Relaxed structures: Pm-3m MgAu(100) on R-3c IrF3(01-12)

5 cells of MgAu(100) on 2 of IrF3(01-12), with [02-1] along [20-2-1]; the film is strained by +3.8% and −5.0% in the plane and +1.4% along its normal. The learned potential PET-MAD placed the film on the substrate, for up to three pairs of terminations. DFT then relaxed up to 6 Å on each side of the interface, with the rest of the substrate held and the rest of the film rigid, and the same atoms of each slab alone.

The interface (20 Au, 72 F, 24 Ir and 20 Mg atoms), relaxed in r2SCAN+rVV10:
136
Lattice="4.8882 5.3411 0 -4.8882 5.3411 0 0 0 48" pbc="T T F"
F -0.927 2.572 7.07
F -0.927 7.913 7.07
F 1.525 3.2 8.083
F -4.182 5.879 8.06
F 0.706 5.879 8.06
F 1.525 8.541 8.083
Ir -0.094 2.254 8.76
Ir -2.553 4.909 8.757
Ir 2.336 4.909 8.757
Ir -0.094 7.595 8.76
F -0.873 3.982 9.392
F -1.737 6.647 9.389
F 3.151 6.647 9.389
F -0.873 9.323 9.392
F 0.826 1.972 10.573
F -3.316 4.66 10.572
F 1.572 4.66 10.572
F 0.826 7.313 10.573
F -1.648 2.683 11.736
F -0.79 5.354 11.732
F 4.098 5.354 11.732
F -1.648 8.024 11.736
Ir 0 1.739 12.38
Ir -2.439 4.412 12.375
Ir 2.449 4.412 12.375
Ir 0 7.08 12.38
F 0.789 3.466 13.021
F -3.234 6.136 13.021
F 1.655 6.136 13.021
F 0.789 8.807 13.021
F -0.865 1.518 14.182
F -1.579 4.188 14.182
F 3.309 4.189 14.182
F -0.865 6.859 14.182
F 1.655 2.24 15.343
F -4.099 4.911 15.343
F 0.789 4.911 15.343
F 1.655 7.582 15.343
Ir 0 1.301 15.979
Ir -2.444 3.972 15.979
Ir 2.444 3.972 15.979
Ir 0 6.642 15.979
F -0.79 3.032 16.616
F -1.655 5.703 16.616
F 3.234 5.703 16.616
F -0.79 8.373 16.616
F 0.865 1.084 17.776
F -3.309 3.755 17.776
F 1.579 3.755 17.776
F 0.865 6.425 17.776
F -1.655 1.807 18.937
F -0.79 4.477 18.937
F -1.655 7.148 18.937
F -0.79 9.818 18.937
Ir 0 0.867 19.573
Ir -2.444 3.538 19.573
Ir 2.444 3.538 19.573
Ir 0 6.208 19.573
F 0.789 2.599 20.209
F -3.234 5.269 20.209
F 1.655 5.269 20.209
F 0.789 7.94 20.209
F -1.579 3.321 21.37
F -0.865 5.992 21.37
F 4.023 5.992 21.37
F -1.579 8.662 21.37
F 0.789 4.044 22.531
F -3.234 6.714 22.531
F 1.655 6.714 22.531
F 0.789 9.385 22.531
Ir 0.01 0.432 23.178
Ir -2.441 3.103 23.173
Ir 2.446 3.1 23.172
Ir 0.008 5.773 23.182
F -0.795 2.157 23.83
F -1.631 4.816 23.838
F 3.251 4.819 23.828
F -0.809 7.486 23.85
F 1.587 2.875 24.988
F -4.053 5.575 24.954
F 0.809 5.581 24.972
F 1.572 8.242 24.986
F 3.263 6.141 26.139
F -0.843 3.416 26.198
F -0.785 8.855 26.172
F -1.75 6.027 26.279
Ir -2.414 7.867 26.74
Ir 2.39 7.815 26.754
Ir -0.129 5.09 27.048
Ir -0.099 10.529 27.043
F 1.74 4.302 27.512
F 0.753 6.855 27.637
F 0.873 1.596 27.705
F -3.335 4.135 27.69
F -1.706 2.039 28.567
F -1.612 7.582 28.571
Mg 2.966 5.389 29.101
Mg -1.038 3.735 29.353
Mg -0.207 6.516 29.493
Mg 0.743 9.749 29.579
Mg 1.651 2.141 29.681
Au 1.015 4.496 30.941
Au -0.269 1.132 31.244
Au -2.191 5.442 31.166
Au 1.692 7.667 31.194
Au -1.146 8.756 31.279
Mg -1.113 3.367 32.676
Mg -0.204 6.515 32.735
Mg 1.757 2.266 32.769
Mg 2.706 5.513 32.828
Mg 0.792 9.77 32.84
Au -0.19 1.239 34.4
Au 0.782 4.39 34.36
Au -2.133 5.467 34.377
Au 1.753 7.643 34.386
Au -1.171 8.678 34.408
Mg 1.765 2.279 36.024
Mg -1.168 3.347 36.024
Mg 2.742 5.484 36.024
Mg -0.191 6.552 36.024
Mg 0.787 9.757 36.024
Au -0.191 1.213 37.656
Au 0.787 4.418 37.656
Au -2.146 5.486 37.656
Au 1.764 7.622 37.656
Au -1.169 8.69 37.656
Mg 1.764 2.278 39.373
Mg -1.169 3.346 39.373
Mg 2.741 5.482 39.373
Mg -0.192 6.55 39.373
Mg 0.786 9.755 39.373
Au -0.191 1.208 40.865
Au 0.786 4.412 40.865
Au -2.147 5.481 40.865
Au 1.764 7.617 40.865
Au -1.169 8.685 40.865

The strained slab of Pm-3m MgAu(100) alone (20 Au and 20 Mg atoms), relaxed in r2SCAN+rVV10:
40
Lattice="4.8882 5.3411 0 -4.8882 5.3411 0 0 0 25.6" pbc="T T F"
Mg 1.756 2.28 7.151
Mg -1.177 3.348 7.151
Mg 2.733 5.485 7.151
Mg -0.2 6.553 7.151
Mg 0.778 9.758 7.151
Au -0.199 1.212 8.641
Au 0.778 4.417 8.641
Au -2.155 5.485 8.641
Au 1.756 7.621 8.641
Au -1.177 8.689 8.641
Mg 1.756 2.28 10.338
Mg -1.177 3.348 10.338
Mg 2.734 5.484 10.338
Mg -0.199 6.553 10.338
Mg 0.778 9.757 10.338
Au -0.199 1.211 11.977
Au 0.779 4.416 11.977
Au -2.154 5.484 11.977
Au 1.756 7.62 11.977
Au -1.177 8.688 11.977
Mg 1.756 2.279 13.626
Mg -1.176 3.347 13.626
Mg 2.734 5.483 13.626
Mg -0.199 6.551 13.626
Mg 0.779 9.756 13.626
Au -0.199 1.212 15.257
Au 0.778 4.417 15.257
Au -2.155 5.485 15.257
Au 1.756 7.622 15.257
Au -1.177 8.69 15.257
Mg 1.755 2.277 16.974
Mg -1.178 3.345 16.974
Mg 2.733 5.482 16.974
Mg -0.2 6.55 16.974
Mg 0.778 9.754 16.974
Au -0.2 1.207 18.466
Au 0.778 4.412 18.466
Au -2.155 5.48 18.466
Au 1.756 7.617 18.466
Au -1.177 8.685 18.466
